Relaxed crystal structures

Sc3CoRuGa4 (P-6), relaxed in r2SCAN:
{"group": "P-6", "cell": {"a": 7.248, "c": 3.237}, "sites": [["Sc", "3j", 0.306, 0.0416, 0], ["Co", "1b", 0, 0, 0.5], ["Ru", "1c", "1/3", "2/3", 0], ["Ga", "1f", "2/3", "1/3", 0.5], ["Ga", "3k", 0.0553, 0.6685, 0.5]]}

YCoGa5 (P4/mmm), relaxed in r2SCAN:
{"group": "P4/mmm", "cell": {"a": 4.186, "c": 6.762}, "sites": [["Y", "1a", 0, 0, 0], ["Co", "1b", 0, 0, 0.5], ["Ga", "1c", 0.5, 0.5, 0], ["Ga", "4i", 0, 0.5, 0.3123]]}

MnCoNi3Ga4 (P4/mmm), relaxed in r2SCAN:
{"group": "P4/mmm", "cell": {"a": 4.091, "c": 13.89}, "sites": [["Mn", "2f", 0, 0.5, 0], ["Ni", "2g", 0, 0, 0.108], ["Ni", "2h", 0.5, 0.5, 0.1015], ["Ga", "4i", 0, 0.5, 0.2065], ["Co", "2g", 0, 0, 0.3035], ["Ga", "4i", 0, 0.5, 0.3965], ["Ni", "1b", 0, 0, 0.5], ["Ni", "1d", 0.5, 0.5, 0.5]]}

Mn5CoGa2 (Pmn21), relaxed in r2SCAN:
{"group": "Pmn2_1", "cell": {"a": 3.172, "b": 8.358, "c": 8.302}, "sites": [["Mn", "2a", 0, 0.881, -0.0027], ["Mn", "2a", 0, 0.3655, 0], ["Mn", "2a", 0, 0.1225, 0.2439], ["Mn", "2a", 0, 0.6278, 0.2523], ["Mn", "2a", 0, 0.3768, 0.5044], ["Co", "2a", 0, 0.8753, 0.5016], ["Ga", "2a", 0, 0.1248, 0.7581], ["Ga", "2a", 0, 0.6252, 0.751]]}

Mn4CoCuGa2 (Pmn21), relaxed in r2SCAN:
{"group": "Pmn2_1", "cell": {"a": 3.124, "b": 8.388, "c": 8.233}, "sites": [["Mn", "2a", 0, 0.8796, 0], ["Mn", "2a", 0, 0.3686, -0.0005], ["Mn", "2a", 0, 0.1238, 0.2451], ["Mn", "2a", 0, 0.6266, 0.2458], ["Cu", "2a", 0, 0.3759, 0.4953], ["Co", "2a", 0, 0.8754, 0.503], ["Ga", "2a", 0, 0.1234, 0.7626], ["Ga", "2a", 0, 0.6263, 0.7583]]}

Mn5CoGa2 (I-42d), relaxed in r2SCAN:
{"group": "I-42d", "cell": {"a": 5.314, "c": 14.692}, "sites": [["Mn", "4a", 0, 0, 0], ["Mn", "8c", 0, 0, 0.2485], ["Mn", "8d", 0.2478, 0.25, 0.125], ["Co", "4b", 0, 0, 0.5], ["Ga", "8d", 0.7425, 0.25, 0.125]]}

Mn4CoIrGa2 (Pmn21), relaxed in r2SCAN:
{"group": "Pmn2_1", "cell": {"a": 3.513, "b": 7.979, "c": 7.759}, "sites": [["Mn", "2a", 0, 0.8838, 0], ["Mn", "2a", 0, 0.3753, -0.0026], ["Mn", "2a", 0, 0.1225, 0.2539], ["Mn", "2a", 0, 0.6238, 0.2507], ["Ir", "2a", 0, 0.3718, 0.4974], ["Co", "2a", 0, 0.8699, 0.5057], ["Ga", "2a", 0, 0.1284, 0.7549], ["Ga", "2a", 0, 0.6269, 0.7501]]}

VMn4CoGa2 (R3m), relaxed in r2SCAN:
{"group": "R3m", "cell": {"a": 4.24, "c": 20.759}, "sites": [["Ga", "3a", 0, 0, 0], ["Mn", "3a", 0, 0, 0.1215], ["Mn", "3a", 0, 0, 0.2472], ["Co", "3a", 0, 0, 0.3694], ["Ga", "3a", 0, 0, 0.4906], ["Mn", "3a", 0, 0, 0.623], ["V", "3a", 0, 0, 0.7485], ["Mn", "3a", 0, 0, 0.8689]]}

Mn5CoGa2 (Pmm2), relaxed in r2SCAN:
{"group": "Pmm2", "cell": {"a": 3.172, "b": 4.186, "c": 8.296}, "sites": [["Mn", "1a", 0, 0, 0.004], ["Mn", "1b", 0, 0.5, 0.2536], ["Co", "1a", 0, 0, 0.506], ["Ga", "1b", 0, 0.5, 0.7465], ["Mn", "1d", 0.5, 0.5, 0.4984], ["Mn", "1c", 0.5, 0, 0.7438], ["Mn", "1d", 0.5, 0.5, 0], ["Ga", "1c", 0.5, 0, 0.2683]]}

Mn5CoGa2 (Amm2), relaxed in r2SCAN:
{"group": "Amm2", "cell": {"a": 4.32, "b": 5.844, "c": 8.742}, "sites": [["Ga", "2a", 0, 0, 0.3333], ["Co", "2a", 0, 0, 0.8437], ["Mn", "4d", 0, 0.2551, 0.0886], ["Ga", "2b", 0.5, 0, 0.6249], ["Mn", "2b", 0.5, 0, 0.1094], ["Mn", "4e", 0.5, 0.2484, 0.8654]]}
